Relaxed crystal structures

Pr3Sn (Pm-3m), relaxed in r2SCAN:
{"group": "Pm-3m", "cell": {"a": 4.988}, "sites": [["Pr", "3c", 0, 0.5, 0.5], ["Sn", "1a", 0, 0, 0]]}
